Relaxed structures from a DFT study of the reaction Sn* + HfCl4(g) → [1 Hf in Sn's place]* + SnCl4(g) at a top Sn atom (originally bonded to 5 O) on bare rutile SnO2(110)

They can include metastable forms and reference structures, such as a clean host or a free molecule. Learned potentials proposed many of the starting structures, and made any amorphous part.

A slab (HfO96Sn47), relaxed in r2SCAN+rVV10 with the first 72 atoms held:
144
Lattice="11.7086 0 0 4.0184 10.9974 0 0 0 32.5" pbc="T T F"
O 7.163 0.916 6
O 9.784 2.749 6
O 12.405 4.582 6
O 3.318 6.415 6
O 5.939 8.248 6
O 8.56 10.081 6
Sn 5.852 0 7.164
Sn 8.473 1.833 7.164
Sn 11.095 3.666 7.164
Sn 13.716 5.498 7.164
Sn 4.628 7.331 7.164
Sn 7.25 9.164 7.164
O 9.682 0.104 7.285
O 4.644 1.728 7.286
O 12.303 1.937 7.285
O 7.265 3.561 7.286
O 3.216 3.77 7.285
O 9.886 5.394 7.286
O 5.837 5.603 7.285
O 12.507 7.226 7.286
O 8.458 7.436 7.285
O 3.42 9.059 7.286
O 11.079 9.269 7.285
O 6.041 10.892 7.286
Sn 11.706 0 7.57
Sn 2.619 1.833 7.57
Sn 5.24 3.666 7.57
Sn 7.861 5.498 7.57
Sn 10.482 7.331 7.57
Sn 13.104 9.164 7.57
O 7.163 0.916 8.616
O 9.784 2.749 8.616
O 12.405 4.582 8.616
O 3.318 6.415 8.616
O 5.939 8.248 8.616
O 8.56 10.08 8.616
O 11.706 0 9.556
O 2.619 1.833 9.556
O 5.24 3.666 9.556
O 7.861 5.499 9.556
O 10.482 7.332 9.556
O 13.103 9.165 9.556
Sn 7.163 0.916 10.634
Sn 9.784 2.749 10.634
Sn 12.405 4.582 10.634
Sn 3.317 6.415 10.634
Sn 5.939 8.248 10.634
Sn 8.56 10.081 10.634
O 9.226 0.756 10.745
O 5.099 1.077 10.744
O 11.847 2.589 10.745
O 7.72 2.91 10.744
O 2.76 4.421 10.745
O 10.341 4.743 10.744
O 5.381 6.254 10.745
O 12.962 6.576 10.744
O 8.002 8.087 10.745
O 3.875 8.409 10.744
O 10.623 9.92 10.745
O 6.496 10.242 10.744
Sn 1.308 0.916 10.898
Sn 3.929 2.749 10.898
Sn 6.551 4.582 10.898
Sn 9.172 6.415 10.898
Sn 11.793 8.248 10.898
Sn 14.414 10.081 10.898
O 11.706 0 12.166
O 2.619 1.833 12.166
O 5.24 3.666 12.166
O 7.861 5.498 12.166
O 10.482 7.331 12.166
O 13.104 9.164 12.166
O 7.16 0.915 12.718
O 9.777 2.745 12.713
O 12.405 4.582 12.722
O 3.324 6.42 12.713
O 5.941 8.25 12.718
O 8.56 10.081 12.718
Sn 5.851 -0.001 13.988
Sn 8.468 1.83 13.989
Sn 11.085 3.659 13.972
Sn 2.016 5.505 13.972
Sn 4.633 7.335 13.989
Sn 7.25 9.165 13.988
O 9.641 0.16 14.137
O 4.68 1.674 14.142
O 12.261 2.001 14.14
O 7.303 3.504 14.138
O 3.17 3.831 14.14
O 9.931 5.333 14.14
O 5.798 5.661 14.137
O 12.549 7.164 14.14
O 8.421 7.49 14.143
O 3.46 9.004 14.138
O 11.041 9.322 14.143
O 6.079 10.839 14.142
Sn 11.704 0.002 14.253
Sn 2.619 1.833 14.252
Sn 5.239 3.668 14.253
Sn 7.862 5.497 14.253
Sn 10.483 7.331 14.252
Sn 13.105 9.163 14.253
O 7.158 0.913 15.33
O 9.782 2.748 15.323
O 12.404 4.584 15.349
O 3.319 6.416 15.323
O 5.943 8.251 15.33
O 8.56 10.081 15.327
O 11.702 0.001 16.267
O 2.598 1.863 16.268
O 5.24 3.67 16.267
O 7.86 5.496 16.267
O 10.507 7.297 16.269
O 13.107 9.165 16.267
Sn 7.154 0.91 17.316
Sn 9.769 2.737 17.312
Hf 12.401 4.588 17.287
Sn 3.335 6.425 17.312
Sn 5.948 8.255 17.316
Sn 8.559 10.083 17.313
O 9.177 0.802 17.593
O 5.129 1.022 17.594
O 11.781 2.632 17.604
O 7.747 2.847 17.593
O 2.742 4.499 17.603
O 10.354 4.664 17.605
O 5.355 6.317 17.593
O 13.033 6.537 17.605
O 7.973 8.144 17.594
O 3.924 8.361 17.593
O 10.58 9.968 17.594
O 6.537 10.194 17.594
Sn 1.294 0.924 17.724
Sn 3.928 2.766 17.724
Sn 6.551 4.582 17.724
Sn 9.171 6.4 17.724
Sn 11.808 8.243 17.725
Sn 14.414 10.081 17.723
O 2.604 1.855 18.88
O 5.257 3.649 18.89
O 7.842 5.518 18.891
O 10.5 7.306 18.879
O 13.092 9.19 18.891
O 4.026 10.975 18.89

A slab (HfO96Sn47), relaxed in r2SCAN+rVV10 with the first 72 atoms held:
144
Lattice="11.7086 0 0 4.0184 10.9974 0 0 0 32.5" pbc="T T F"
O 7.163 0.916 6
O 9.784 2.749 6
O 12.405 4.582 6
O 3.318 6.415 6
O 5.939 8.248 6
O 8.56 10.081 6
Sn 5.852 0 7.164
Sn 8.473 1.833 7.164
Sn 11.095 3.666 7.164
Sn 13.716 5.498 7.164
Sn 4.628 7.331 7.164
Sn 7.25 9.164 7.164
O 9.682 0.104 7.285
O 4.644 1.728 7.286
O 12.303 1.937 7.285
O 7.265 3.561 7.286
O 3.216 3.77 7.285
O 9.886 5.394 7.286
O 5.837 5.603 7.285
O 12.507 7.226 7.286
O 8.458 7.436 7.285
O 3.42 9.059 7.286
O 11.079 9.269 7.285
O 6.041 10.892 7.286
Sn 11.706 0 7.57
Sn 2.619 1.833 7.57
Sn 5.24 3.666 7.57
Sn 7.861 5.498 7.57
Sn 10.482 7.331 7.57
Sn 13.104 9.164 7.57
O 7.163 0.916 8.616
O 9.784 2.749 8.616
O 12.405 4.582 8.616
O 3.318 6.415 8.616
O 5.939 8.248 8.616
O 8.56 10.08 8.616
O 11.706 0 9.556
O 2.619 1.833 9.556
O 5.24 3.666 9.556
O 7.861 5.499 9.556
O 10.482 7.332 9.556
O 13.103 9.165 9.556
Sn 7.163 0.916 10.634
Sn 9.784 2.749 10.634
Sn 12.405 4.582 10.634
Sn 3.317 6.415 10.634
Sn 5.939 8.248 10.634
Sn 8.56 10.081 10.634
O 9.226 0.756 10.745
O 5.099 1.077 10.744
O 11.847 2.589 10.745
O 7.72 2.91 10.744
O 2.76 4.421 10.745
O 10.341 4.743 10.744
O 5.381 6.254 10.745
O 12.962 6.576 10.744
O 8.002 8.087 10.745
O 3.875 8.409 10.744
O 10.623 9.92 10.745
O 6.496 10.242 10.744
Sn 1.308 0.916 10.898
Sn 3.929 2.749 10.898
Sn 6.551 4.582 10.898
Sn 9.172 6.415 10.898
Sn 11.793 8.248 10.898
Sn 14.414 10.081 10.898
O 11.706 0 12.166
O 2.619 1.833 12.166
O 5.24 3.666 12.166
O 7.861 5.498 12.166
O 10.482 7.331 12.166
O 13.104 9.164 12.166
O 7.145 0.929 12.715
O 9.778 2.783 12.719
O 12.392 4.601 12.749
O 3.288 6.431 12.719
O 5.933 8.268 12.715
O 8.549 10.096 12.722
Sn 5.845 0.009 13.991
Sn 8.467 1.835 13.969
Sn 11.089 3.682 14.029
Sn 13.702 5.509 14.029
Sn 4.629 7.338 13.969
Sn 7.243 9.174 13.991
O 9.64 0.162 14.08
O 12.269 2.016 14.142
O 3.154 3.829 14.142
O 5.797 5.662 14.08
O 8.411 7.498 14.107
O 11.036 9.335 14.107
O 4.679 1.684 14.164
O 7.293 3.503 14.173
O 9.911 5.351 14.179
Sn 7.844 5.505 14.233
O 12.538 7.189 14.179
Sn 10.466 7.355 14.226
O 3.464 9.013 14.173
Sn 13.103 9.183 14.233
O 6.07 10.844 14.164
Sn 11.695 0.022 14.256
Sn 2.614 1.84 14.261
Sn 5.223 3.684 14.256
O 7.176 0.878 15.333
O 9.803 2.654 15.301
O 3.401 6.364 15.301
O 5.97 8.222 15.333
O 8.569 10.067 15.336
O 12.359 4.648 15.429
O 7.76 5.572 16.241
O 10.416 7.426 16.244
O 13.07 9.285 16.241
O 11.656 0.084 16.278
O 2.607 1.85 16.282
O 5.178 3.742 16.278
Sn 7.158 0.863 17.322
Sn 9.812 2.618 17.286
O 10.178 4.567 17.292
Sn 3.432 6.343 17.286
O 13.183 6.669 17.291
Sn 5.991 8.235 17.322
Sn 8.543 10.105 17.322
Hf 12.198 4.878 17.42
O 7.757 2.801 17.541
O 3.964 8.337 17.54
O 5.144 1.028 17.57
Sn 9.164 6.334 17.615
Sn 11.872 8.228 17.614
O 6.527 10.182 17.57
O 9.165 0.74 17.676
Sn 1.276 0.984 17.737
O 11.801 2.743 17.717
Sn 3.877 2.802 17.737
O 2.631 4.518 17.716
Sn 6.577 4.534 17.73
O 5.417 6.307 17.676
O 8.038 8.142 17.711
O 10.56 9.906 17.711
Sn 14.45 10.039 17.729
O 11.002 6.589 18.534
O 2.66 1.774 18.907
O 5.251 3.645 18.892
O 7.913 5.467 18.873
O 13.115 9.105 18.873
O 4.032 10.979 18.892
